Crystal record: Mn8N (Fm-3m)

The starting structure is a guess, made by putting other elements into another crystal's structure, and relaxing or resizing it with learned potentials.

Structure relaxed by PBEsol in our DFT code. Relaxed separately: the machine-learned potential PET-OMat-S.

Computing times, on virtual CPUs of a shared AMD EPYC server
Method | k-points | One run
PBEsol (our DFT code) | 8×8×8 | 43 s on 1 CPU
r2SCAN (VASP) | 8×8×8 | not given
PET-OMat-S | n/a | under 1 s on 1 CPU
PBEsol+DMFT (w2dynamics) | 8×8×8 | not given
One run is the wall time to compute the 9-atom cell from scratch, at fixed geometry with those k-points, plus any analysis of its bands, orbitals and charges, which differs between methods. DMFT's k-points and times are for primitive cells, which can have fewer atoms, and one run covers its bands and all the iterations of its loop.

The formation energy's elemental references include antiferromagnetic fcc Mn. Bulk Mn8N was computed with parallel spins. At its relaxed geometry under PBEsol, the lower of two antiparallel starts ends about 30 meV per magnetic atom higher, and no other order was tried.

data_Mn8N
_symmetry_space_group_name_H-M 'Fm-3m'
_symmetry_Int_Tables_number 225
_cell_length_a 7.134
_cell_length_b 7.134
_cell_length_c 7.134
_cell_angle_alpha 90
_cell_angle_beta 90
_cell_angle_gamma 90
loop_
_atom_site_label
_atom_site_fract_x
_atom_site_fract_y
_atom_site_fract_z
N1 0 0 0
Mn1 0.25 0.25 0.25
Mn2 0 0 0.2615

Property | Method and value
Formation energy (eV/atom) | PET-OMat-S gives −0.161
Volume per atom (Å³) | PET-OMat-S gives 10.63
Bulk modulus (GPa) | PET-OMat-S gives 141

The hybrid HSE06 in our DFT code has no result, as its electronic state failed the program's own checks. Dynamical mean-field theory (PBEsol+DMFT in w2dynamics; U = 6.8 eV and J = 0.76 eV on Mn d; a static U of 6 eV on N p) describes the paramagnet at 600 K. Such results depend on U and J, and some true Mott insulators stay metals. The paramagnet is a metal whose quasiparticles are damped, so its mass enhancement is rough. It has a mass enhancement of 1.9 and unscreened d moments of up to 1.2 μB.

At 0 K, PBEsol finds no imaginary vibration at the zone centre.